Relaxed structures: P-6m2 WC(10-10) on Pm-3m Ti3InN(110)

6 cells of WC(10-10) on 2 of Ti3InN(110), with [1-210] along [1-10]; the film is strained by +1.7% and −1.7% in the plane and +0.1% along its normal. The learned potential PET-MAD placed the film on the substrate, for up to three pairs of terminations. DFT then relaxed up to 6 Å on each side of the interface, with the rest of the substrate held and the rest of the film rigid, and the same atoms of each slab alone.

The interface (30 C, 8 In, 8 N, 24 Ti and 30 W atoms), relaxed in r2SCAN+rVV10:
100
Lattice="0 5.9093 0 -8.3571 0 0 0 0 36" pbc="T T F"
Ti -4.181 2.954 6.543
Ti -0.002 2.954 6.543
In -4.178 0.007 6.678
In 0 0.007 6.678
N -6.258 2.957 6.787
N -2.079 2.957 6.787
Ti -6.27 1.424 8.011
Ti -2.092 1.424 8.011
Ti -6.267 4.491 8.013
Ti -2.089 4.491 8.013
N -6.274 0.003 9.549
N -2.095 0.003 9.549
Ti -4.186 5.906 9.534
Ti -0.007 5.906 9.534
In -8.356 2.955 9.559
In -4.177 2.955 9.559
Ti -6.266 1.466 11.031
Ti -2.087 1.466 11.031
Ti -6.267 4.443 11.027
Ti -2.089 4.443 11.027
In -8.356 0 12.511
In -4.177 0 12.451
Ti -8.355 2.955 12.46
N -6.271 2.956 12.536
Ti -4.176 2.955 12.511
N -2.082 2.956 12.537
Ti -6.444 1.482 14.042
Ti -1.91 1.483 14.043
Ti -6.443 4.429 14.042
Ti -1.911 4.429 14.043
Ti -4.178 0 15.144
In -4.177 2.955 15.252
N -6.274 0 15.598
N -2.08 0.001 15.598
In -8.355 2.955 15.737
Ti -8.356 0 15.829
Ti -5.737 1.39 17.072
Ti -2.618 1.391 17.072
Ti -5.738 4.517 17.071
Ti -2.618 4.518 17.071
C -4.178 1.478 18.564
C -4.178 4.429 18.564
C -6.961 1.476 18.736
C -1.395 1.476 18.736
C -6.961 4.431 18.736
C -1.395 4.431 18.736
W -5.572 2.954 19.476
W -2.785 2.954 19.476
W 0 2.954 19.459
W -5.568 5.908 19.486
W -2.789 5.908 19.486
W 0 5.908 19.453
C -6.971 2.954 21.15
C -4.178 2.954 21.159
C -1.385 2.954 21.15
C -6.973 5.908 21.156
C -4.178 5.908 21.167
C -1.383 5.908 21.156
W -5.573 1.477 21.992
W -2.784 1.477 21.992
W 0 1.475 21.984
W -5.573 4.43 21.992
W -2.784 4.43 21.992
W 0 4.432 21.984
C -6.964 1.477 23.669
C -4.178 1.477 23.669
C -1.393 1.477 23.669
C -6.964 4.431 23.669
C -4.178 4.431 23.669
C -1.393 4.431 23.669
W -5.571 2.954 24.504
W -2.785 2.954 24.504
W 0 2.954 24.504
W -5.571 5.908 24.504
W -2.785 5.908 24.504
W 0 5.908 24.504
C -6.968 0 26.185
C -4.182 0 26.185
C -1.397 0 26.185
C -6.968 2.954 26.185
C -4.182 2.954 26.185
C -1.397 2.954 26.185
W -5.573 1.476 27.035
W -2.787 1.476 27.035
W -0.001 1.476 27.035
W -5.573 4.431 27.035
W -2.787 4.431 27.035
W -0.001 4.431 27.035
C -6.968 1.476 28.744
C -4.182 1.476 28.744
C -1.396 1.476 28.744
C -6.968 4.43 28.744
C -4.182 4.43 28.744
C -1.396 4.43 28.744
W -5.574 2.953 29.465
W -2.788 2.953 29.465
W -0.002 2.953 29.465
W -5.574 5.907 29.465
W -2.788 5.907 29.465
W -0.002 5.907 29.465

The strained slab of P-6m2 WC(10-10) alone (30 C and 30 W atoms), relaxed in r2SCAN+rVV10:
60
Lattice="0 5.9093 0 -8.3571 0 0 0 0 24" pbc="T T F"
C -6.966 1.481 6.667
C -4.181 1.481 6.667
C -1.395 1.481 6.667
C -6.966 4.436 6.667
C -4.181 4.436 6.667
C -1.395 4.436 6.667
W -5.573 0.004 7.282
W -2.788 0.004 7.282
W -0.002 0.004 7.282
W -5.573 2.959 7.282
W -2.788 2.959 7.282
W -0.002 2.959 7.282
C -6.966 0.004 8.998
C -4.181 0.004 8.998
C -1.395 0.004 8.998
C -6.966 2.959 8.998
C -4.181 2.959 8.998
C -1.395 2.959 8.998
W -5.573 1.481 9.823
W -2.788 1.481 9.823
W -0.002 1.481 9.823
W -5.573 4.436 9.823
W -2.788 4.436 9.823
W -0.002 4.436 9.823
C -6.966 1.482 11.502
C -4.181 1.482 11.502
C -1.395 1.482 11.502
C -6.966 4.436 11.502
C -4.181 4.436 11.502
C -1.395 4.436 11.502
W -5.573 0.004 12.337
W -2.788 0.004 12.337
W -0.002 0.004 12.337
W -5.573 2.959 12.337
W -2.788 2.959 12.337
W -0.002 2.959 12.337
C -6.97 0.005 14.018
C -4.184 0.005 14.018
C -1.399 0.005 14.018
C -6.97 2.959 14.018
C -4.184 2.959 14.018
C -1.399 2.959 14.018
W -5.575 1.481 14.868
W -2.789 1.481 14.868
W -0.003 1.481 14.868
W -5.575 4.436 14.868
W -2.789 4.436 14.868
W -0.003 4.436 14.868
C -6.97 1.481 16.577
C -4.184 1.481 16.577
C -1.399 1.481 16.577
C -6.97 4.435 16.577
C -4.184 4.435 16.577
C -1.399 4.435 16.577
W -5.576 0.003 17.298
W -2.79 0.003 17.298
W -0.004 0.003 17.298
W -5.576 2.958 17.298
W -2.79 2.958 17.298
W -0.004 2.958 17.298
